Relaxed crystal structures

EuZn2Sb2 (P-3m1), relaxed in r2SCAN:
{"group": "P-3m1", "cell": {"a": 4.508, "c": 7.494}, "sites": [["Eu", "1a", 0, 0, 0], ["Zn", "2d", "1/3", "2/3", 0.3626], ["Sb", "2d", "1/3", "2/3", 0.7337]]}

KZn2As2 (P-3m1), relaxed in r2SCAN:
{"group": "P-3m1", "cell": {"a": 4.065, "c": 8.188}, "sites": [["K", "1a", 0, 0, 0], ["Zn", "2d", "1/3", "2/3", 0.3986], ["As", "2d", "1/3", "2/3", 0.7095]]}

KZnGaAs2 (P3m1), relaxed in r2SCAN:
{"group": "P3m1", "cell": {"a": 4.132, "c": 8.143}, "sites": [["K", "1a", 0, 0, 0], ["Zn", "1b", "1/3", "2/3", 0.3443], ["As", "1b", "1/3", "2/3", 0.7075], ["Ga", "1c", "2/3", "1/3", 0.5994], ["As", "1c", "2/3", "1/3", 0.2891]]}

SrZn2Ge2 (P-3m1), relaxed in r2SCAN:
{"group": "P-3m1", "cell": {"a": 4.159, "c": 7.576}, "sites": [["Sr", "1a", 0, 0, 0], ["Zn", "2d", "1/3", "2/3", 0.3904], ["Ge", "2d", "1/3", "2/3", 0.7219]]}

ZnSn2Sb2 (P-3m1), relaxed in r2SCAN:
{"group": "P-3m1", "cell": {"a": 4.09, "c": 9.306}, "sites": [["Zn", "1a", 0, 0, 0], ["Sn", "2d", "1/3", "2/3", 0.3728], ["Sb", "2d", "1/3", "2/3", 0.8213]]}

LaZn2As2 (P-3m1), relaxed in r2SCAN:
{"group": "P-3m1", "cell": {"a": 4.297, "c": 6.884}, "sites": [["La", "1a", 0, 0, 0], ["Zn", "2d", "1/3", "2/3", 0.3547], ["As", "2d", "1/3", "2/3", 0.7254]]}

KPt2Zn2 (P-3m1), relaxed in r2SCAN:
{"group": "P-3m1", "cell": {"a": 4.108, "c": 7.876}, "sites": [["K", "1a", 0, 0, 0], ["Zn", "2d", "1/3", "2/3", 0.3837], ["Pt", "2d", "1/3", "2/3", 0.7033]]}

KAu2Zn2 (P-3m1), relaxed in r2SCAN:
{"group": "P-3m1", "cell": {"a": 4.356, "c": 7.719}, "sites": [["K", "1a", 0, 0, 0], ["Zn", "2d", "1/3", "2/3", 0.3527], ["Au", "2d", "1/3", "2/3", 0.6955]]}
